Relaxed structures: P3121 BeF2(10-11) on P63mc BeO(11-20)

2 cells of BeF2(10-11) on 3 of BeO(11-20), with [1-210] along [1-100]; the film is strained by +1.2% and +1.0% in the plane and −0.2% along its normal. The learned potential PET-MAD placed the film on the substrate, for up to three pairs of terminations. DFT then relaxed up to 6 Å on each side of the interface, with the rest of the substrate held and the rest of the film rigid, and the same atoms of each slab alone.

The interface (108 Be, 72 F and 72 O atoms), relaxed in r2SCAN+rVV10:
252
Lattice="0 4.657 0 -13.0987 0 0 0 0 48" pbc="T T F"
O -10.342 0.756 7.022
O -5.976 0.756 7.022
O -1.61 0.756 7.022
O -12.526 3.904 7.022
O -8.159 3.904 7.022
O -3.793 3.904 7.022
Be -8.84 0.61 7.203
Be -4.474 0.61 7.203
Be -0.107 0.61 7.203
Be -11.024 4.052 7.203
Be -6.658 4.052 7.203
Be -2.291 4.052 7.203
O -12.561 1.551 8.318
Be -10.913 1.57 8.286
O -8.194 1.551 8.318
Be -6.546 1.57 8.286
O -3.828 1.551 8.318
Be -2.18 1.57 8.286
Be -13.096 3.09 8.285
O -10.378 3.108 8.317
Be -8.73 3.09 8.285
O -6.012 3.108 8.317
Be -4.364 3.09 8.285
O -1.646 3.108 8.317
O -10.383 0.781 9.675
Be -8.737 0.772 9.691
O -6.017 0.781 9.675
Be -4.371 0.772 9.691
O -1.651 0.781 9.675
Be -0.004 0.772 9.691
O -12.566 3.877 9.675
Be -10.92 3.886 9.691
O -8.2 3.877 9.675
Be -6.554 3.886 9.691
O -3.833 3.877 9.675
Be -2.188 3.886 9.691
O -12.566 1.552 11.013
Be -10.916 1.552 11.013
O -8.2 1.552 11.013
Be -6.549 1.552 11.013
O -3.833 1.552 11.013
Be -2.183 1.552 11.013
O -10.383 3.105 11.013
Be -8.733 3.105 11.013
O -6.016 3.105 11.013
Be -4.366 3.105 11.013
O -1.65 3.105 11.013
Be 0 3.105 11.013
O -10.383 0.776 12.357
Be -8.733 0.776 12.357
O -6.016 0.776 12.357
Be -4.366 0.776 12.357
O -1.65 0.776 12.357
Be 0 0.776 12.357
O -12.566 3.881 12.357
Be -10.916 3.881 12.357
O -8.2 3.881 12.357
Be -6.549 3.881 12.357
O -3.833 3.881 12.357
Be -2.183 3.881 12.357
O -12.566 1.552 13.701
Be -10.916 1.552 13.701
O -8.2 1.552 13.701
Be -6.549 1.552 13.701
O -3.833 1.552 13.701
Be -2.183 1.552 13.701
O -10.383 3.105 13.701
Be -8.733 3.105 13.701
O -6.016 3.105 13.701
Be -4.366 3.105 13.701
O -1.65 3.105 13.701
Be 0 3.105 13.701
O -10.383 0.776 15.046
Be -8.733 0.776 15.046
O -6.016 0.776 15.046
Be -4.366 0.776 15.046
O -1.65 0.776 15.046
Be 0 0.776 15.046
O -12.566 3.881 15.046
Be -10.916 3.881 15.046
O -8.2 3.881 15.046
Be -6.549 3.881 15.046
O -3.833 3.881 15.046
Be -2.183 3.881 15.046
O -12.566 1.552 16.39
Be -10.916 1.552 16.39
O -8.2 1.552 16.39
Be -6.549 1.552 16.39
O -3.833 1.552 16.39
Be -2.183 1.552 16.39
O -10.383 3.105 16.39
Be -8.733 3.105 16.39
O -6.016 3.105 16.39
Be -4.366 3.105 16.39
O -1.65 3.105 16.39
Be 0 3.105 16.39
Be -13.097 0.778 17.735
O -10.378 0.774 17.728
Be -8.731 0.775 17.734
O -6.019 0.774 17.735
Be -4.37 0.777 17.734
O -1.65 0.778 17.739
O -12.571 3.882 17.737
Be -10.922 3.881 17.726
O -8.196 3.881 17.733
Be -6.543 3.878 17.735
O -3.828 3.882 17.733
Be -2.184 3.883 17.737
O -10.384 3.108 19.049
Be -8.74 3.101 19.047
O -8.2 1.549 19.1
Be -6.537 1.547 19.088
O -12.563 1.551 19.062
Be -10.919 1.557 19.056
O -3.833 1.552 19.066
Be -2.193 1.558 19.062
Be -13.092 3.104 19.091
O -6.011 3.1 19.061
Be -4.368 3.105 19.07
O -1.652 3.111 19.106
Be -8.737 0.742 20.427
O -10.367 0.767 20.418
O -6.026 0.759 20.434
O -1.642 0.791 20.445
O -12.577 3.887 20.445
Be -10.928 3.89 20.432
O -8.185 3.872 20.426
O -3.824 3.893 20.435
Be -2.193 3.915 20.432
Be -13.078 0.781 20.455
Be -4.371 0.78 20.457
Be -6.523 3.859 20.455
Be -8.838 2.981 21.531
Be -10.992 1.658 21.608
Be -2.278 1.672 21.589
O -10.332 3.083 21.644
O -12.53 1.577 21.682
O -3.781 1.599 21.694
O -6.003 3.046 21.694
Be -4.464 2.996 21.653
O -8.227 1.539 21.843
Be -6.522 1.579 21.766
Be -13.053 3.044 21.773
O -1.651 3.131 21.853
F -6.019 0.824 23.081
F -12.447 3.484 23.207
Be -2.237 3.746 23.201
F -3.896 3.821 23.186
Be -8.82 1.04 23.252
F -10.458 1.29 23.328
F -1.827 0.593 23.439
F -8.478 4.188 23.579
Be -5.21 4.51 23.915
Be -11.703 2.349 23.973
F -8.204 1.861 24.394
F -1.806 2.889 24.409
F -6.135 3.367 24.402
F -12.768 1.363 24.485
Be -1.19 1.472 24.607
Be -7.66 3.292 24.6
F -4.727 0.575 25.208
F -11.112 2.981 25.246
F -1.494 1.036 26.031
F -7.861 3.575 26.101
Be -5.09 0.85 26.702
Be -11.577 3.229 26.718
F -6.495 1.51 26.919
F -13.011 3.842 26.895
F -9.017 1.528 26.967
F -2.43 3.708 27.006
Be -1.233 0.004 27.146
Be -7.767 2.413 27.137
F -4.028 1.822 27.232
F -10.542 4.216 27.251
F -11.444 1.901 27.532
F -4.899 4.173 27.507
Be -10.209 0.964 27.746
Be -3.678 3.221 27.741
F -1.287 0.757 28.526
F -7.836 3.086 28.526
F -9.763 0.765 29.213
F -3.213 3.094 29.213
Be -1.004 0.769 30.05
Be -7.553 3.097 30.05
F -4.725 1.301 30.113
F -11.275 3.63 30.113
F -12.877 1.677 30.334
F -6.328 4.005 30.334
Be -3.496 2.196 30.437
Be -10.045 4.524 30.437
F -7.224 1.673 30.544
F -0.675 4.001 30.544
Be -5.994 0.773 30.827
F -2.268 1.302 30.762
Be -12.543 3.102 30.827
F -8.818 3.631 30.762
F -10.331 0.757 31.665
F -3.782 3.086 31.665
F -5.708 0.765 32.352
F -12.257 3.094 32.352
Be -10.048 0.769 33.188
Be -3.499 3.097 33.188
F -0.671 1.301 33.251
F -7.22 3.63 33.251
F -8.822 1.677 33.472
F -2.273 4.005 33.472
Be -12.539 2.196 33.576
Be -5.99 4.524 33.576
F -3.169 1.673 33.683
F -9.719 4.001 33.683
F -11.312 1.302 33.901
F -4.763 3.631 33.901
Be -1.939 0.773 33.965
Be -8.488 3.102 33.965
F -6.276 0.757 34.803
F -12.825 3.086 34.803
F -1.653 0.765 35.49
F -8.202 3.094 35.49
Be -5.963 0.793 36.317
F -9.688 1.275 36.324
Be -12.512 3.121 36.317
F -3.138 3.603 36.324
F -4.765 1.721 36.565
F -11.315 4.049 36.565
Be -8.501 2.183 36.697
Be -1.952 4.512 36.697
F -12.166 1.719 36.854
F -5.617 4.048 36.854
Be -10.938 0.789 37.109
F -7.242 1.316 37.067
Be -4.388 3.118 37.109
F -0.693 3.645 37.067
F -2.303 0.705 37.932
F -8.852 3.034 37.932
F -10.576 0.766 38.592
F -4.027 3.094 38.592
Be -1.979 0.843 39.44
F -5.507 1.256 39.408
Be -8.528 3.172 39.44
F -12.056 3.585 39.408
F -0.719 1.769 39.524
F -7.268 4.098 39.524
Be -6.882 0.856 39.672
Be -0.333 3.185 39.672
Be -4.383 2.327 39.942
Be -10.932 4.655 39.942
F -7.999 1.797 39.973
F -1.45 4.126 39.973
F -3.123 1.416 40.231
F -9.672 3.744 40.231
F -11.45 0.821 40.995
F -4.901 3.149 40.995

The strained slab of P3121 BeF2(10-11) alone (36 Be and 72 F atoms), relaxed in r2SCAN+rVV10:
108
Lattice="0 4.657 0 -13.0987 0 0 0 0 32" pbc="T T F"
F -10.373 1.647 7.134
F -3.815 3.947 7.138
F -2.166 1.736 7.783
F -8.711 4.09 7.789
F -12.787 1.079 7.926
F -6.232 3.404 7.933
Be -9.336 0.823 8.03
Be -2.778 3.128 8.033
Be -11.412 1.628 8.337
F -8.108 1.718 8.279
Be -4.851 3.936 8.343
F -1.546 4.023 8.278
Be -1.113 0.833 8.501
Be -7.662 3.179 8.505
F -10.456 0.66 9.126
F -3.895 2.969 9.134
F -5.023 0.523 9.253
F -11.592 2.867 9.25
F -1.044 1.022 10.043
F -7.585 3.358 10.049
Be -5.024 0.752 10.818
Be -11.576 3.094 10.815
F -8.865 1.391 11.017
F -2.317 3.712 11.019
F -6.364 1.421 11.226
Be -7.642 2.314 11.22
F -12.914 3.758 11.235
Be -1.099 4.642 11.22
F -3.859 1.651 11.304
F -10.41 3.994 11.292
F -11.362 1.706 11.494
F -4.816 4.019 11.495
Be -10.109 0.797 11.729
Be -3.559 3.114 11.73
F -1.266 0.751 12.549
F -7.815 3.079 12.549
F -9.741 0.759 13.236
F -3.192 3.087 13.236
Be -0.983 0.762 14.072
F -4.704 1.295 14.135
Be -7.532 3.09 14.072
F -11.253 3.623 14.135
F -12.856 1.67 14.356
F -6.306 3.998 14.356
Be -3.474 2.189 14.46
Be -10.024 4.517 14.46
F -7.203 1.666 14.567
F -0.654 3.994 14.567
Be -5.972 0.767 14.849
F -2.247 1.295 14.785
Be -12.522 3.095 14.849
F -8.796 3.624 14.785
F -10.309 0.751 15.687
F -3.76 3.079 15.687
F -5.686 0.759 16.374
F -12.236 3.087 16.374
Be -10.027 0.762 17.211
Be -3.477 3.09 17.211
F -0.649 1.295 17.274
F -7.199 3.623 17.274
F -8.801 1.67 17.495
F -2.252 3.998 17.495
Be -12.518 2.189 17.598
Be -5.969 4.517 17.598
F -3.148 1.666 17.705
F -9.697 3.994 17.705
F -11.291 1.295 17.923
F -4.742 3.624 17.923
Be -1.917 0.767 17.988
Be -8.467 3.095 17.988
F -6.255 0.751 18.826
F -12.804 3.079 18.826
F -1.631 0.759 19.512
F -8.181 3.087 19.512
Be -5.942 0.786 20.34
F -9.666 1.268 20.347
Be -12.491 3.114 20.34
F -3.117 3.596 20.347
F -4.744 1.714 20.587
F -11.293 4.042 20.587
Be -8.48 2.177 20.719
Be -1.931 4.505 20.719
F -12.145 1.712 20.877
F -5.595 4.041 20.877
Be -10.916 0.782 21.131
F -7.22 1.31 21.089
Be -4.367 3.111 21.131
F -0.671 3.638 21.089
F -2.281 0.699 21.954
F -8.831 3.027 21.954
F -10.555 0.759 22.614
F -4.006 3.087 22.614
F -5.486 1.25 23.43
F -12.035 3.578 23.43
Be -1.957 0.836 23.463
F -0.697 1.762 23.546
Be -8.507 3.165 23.463
F -7.246 4.091 23.546
Be -6.861 0.85 23.695
Be -0.311 3.178 23.695
F -7.978 1.791 23.996
Be -4.361 2.32 23.964
F -1.429 4.119 23.996
Be -10.911 4.648 23.964
F -3.101 1.409 24.253
F -9.65 3.737 24.253
F -11.428 0.814 25.018
F -4.879 3.143 25.018
